Relaxed crystal structures

CuCo4FeS6 (C222), relaxed in r2SCAN:
{"group": "C222", "cell": {"a": 15.664, "b": 5.226, "c": 5.233}, "sites": [["Fe", "2a", 0, 0, 0], ["Cu", "2c", 0.5, 0, 0.5], ["Co", "4e", 0.3321, 0, 0], ["Co", "4f", 0.1667, 0, 0.5], ["S", "8l", 0.0843, 0.2512, 0.2477], ["S", "4k", 0.25, 0.25, 0.7478]]}

CuCo2FeS4 (C2), relaxed in r2SCAN:
{"group": "C2", "cell": {"a": 11.672, "b": 5.235, "c": 10.453, "beta": 116.45}, "sites": [["Fe", "4c", 0.8765, 0.25, 0.0636], ["Cu", "4c", 0.1265, 0.7556, 0.1922], ["Co", "4c", 0.876, 0.7495, 0.3151], ["Co", "4c", 0.1254, 0.2549, 0.4382], ["S", "2a", 0, 0.0042, 0], ["S", "4c", 0.2513, 0.5025, 0.1259], ["S", "4c", -0.0017, 0.4982, 0.2491], ["S", "4c", 0.2518, 0.0062, 0.3787], ["S", "2b", 0, 0.0038, 0.5]]}

CuCo2FeS4 (C2), relaxed in r2SCANh:
{"group": "C2", "cell": {"a": 11.786, "b": 5.291, "c": 10.582, "beta": 116.49}, "sites": [["Fe", "4c", 0.8771, 0.25, 0.0631], ["Cu", "4c", 0.1265, 0.7552, 0.1905], ["Co", "4c", 0.8758, 0.7469, 0.3136], ["Co", "4c", 0.1262, 0.2518, 0.4379], ["S", "2a", 0, 0.0049, 0], ["S", "4c", 0.2506, 0.5037, 0.1234], ["S", "4c", -0.001, 0.4969, 0.2467], ["S", "4c", 0.2516, 0.002, 0.3767], ["S", "2b", 0, 0, 0.5]]}

LiCo2FeS4 (C2), relaxed in r2SCANh:
{"group": "C2", "cell": {"a": 11.933, "b": 5.404, "c": 10.69, "beta": 116.85}, "sites": [["Fe", "4c", 0.8754, 0.25, 0.0648], ["Li", "4c", 0.1266, 0.7539, 0.1927], ["Co", "4c", 0.8762, 0.7443, 0.3175], ["Co", "4c", 0.1255, 0.2519, 0.4401], ["S", "2a", 0, 0.0295, 0], ["S", "4c", 0.2563, 0.4893, 0.122], ["S", "4c", -0.0076, 0.4858, 0.2499], ["S", "4c", 0.2537, 0.0121, 0.383], ["S", "2b", 0, 0.0003, 0.5]]}

LiCo3FeS5 (P1), relaxed in r2SCANh:
{"group": "P1", "cell": {"a": 5.357, "b": 6.54, "c": 11.921, "alpha": 90.15, "beta": 89.98, "gamma": 114.13}, "sites": [["Li", "1a", 0, 0, 0], ["Fe", "1a", 0.6978, 0.398, 0.1007], ["Co", "1a", 0.401, 0.7976, 0.2005], ["Co", "1a", 0.0984, 0.1975, 0.3004], ["Li", "1a", 0.7968, 0.5947, 0.4], ["Fe", "1a", 0.4986, -0.002, 0.5008], ["Co", "1a", 0.2024, 0.3977, 0.6031], ["Co", "1a", 0.9096, 0.7969, 0.7012], ["Co", "1a", 0.5958, 0.1978, 0.799], ["Co", "1a", 0.2958, 0.5996, 0.899], ["S", "1a", 0.3137, 0.1028, 0.1553], ["S", "1a", 0.005, 0.4953, 0.2439], ["S", "1a", 0.6937, 0.9072, 0.3513], ["S", "1a", 0.3843, 0.2842, 0.4541], ["S", "1a", 0.1152, 0.7005, 0.5528], ["S", "1a", 0.7999, 0.097, 0.6489], ["S", "1a", 0.5025, 0.4998, 0.7509], ["S", "1a", 0.2071, 0.898, 0.8475], ["S", "1a", 0.8886, 0.3059, 0.9477], ["S", "1a", 0.5887, 0.6895, 0.0533]]}

LiCo2FeS4 (C2), relaxed in r2SCAN:
{"group": "C2", "cell": {"a": 11.824, "b": 5.35, "c": 10.578, "beta": 116.81}, "sites": [["Fe", "4c", 0.8747, 0.25, 0.0653], ["Li", "4c", 0.1267, 0.7552, 0.1937], ["Co", "4c", 0.8764, 0.7485, 0.3191], ["Co", "4c", 0.1243, 0.2578, 0.4402], ["S", "2a", 0, 0.0307, 0], ["S", "4c", 0.2573, 0.4874, 0.1241], ["S", "4c", -0.0092, 0.4875, 0.2522], ["S", "4c", 0.2544, 0.0201, 0.3864], ["S", "2b", 0, 0.006, 0.5]]}

LiCo2FeS4 (I-4), relaxed in r2SCAN:
{"group": "I-4", "cell": {"a": 5.3, "c": 10.573}, "sites": [["Co", "2a", 0, 0, 0], ["Fe", "2b", 0, 0, 0.5], ["Co", "2c", 0, 0.5, 0.25], ["Li", "2d", 0, 0.5, 0.75], ["S", "8g", 0.7375, 0.7602, 0.8797]]}

LiCo2FeS4 (Pc), relaxed in r2SCAN:
{"group": "Pn", "cell": {"a": 7.486, "b": 6.504, "c": 6.171, "beta": 89.94}, "sites": [["Co", "2a", 0.25, 0.3238, 0], ["Li", "2a", 0.7505, 0.3359, -0.0005], ["Co", "2a", 0.0043, 0.8331, -0.0008], ["Fe", "2a", 0.4996, 0.8338, -0.0001], ["S", "2a", 0.2506, 0.3127, 0.3684], ["S", "2a", 0.752, 0.3429, 0.3954], ["S", "2a", -0.0095, 0.8439, 0.3673], ["S", "2a", 0.5114, 0.8426, 0.3638]]}
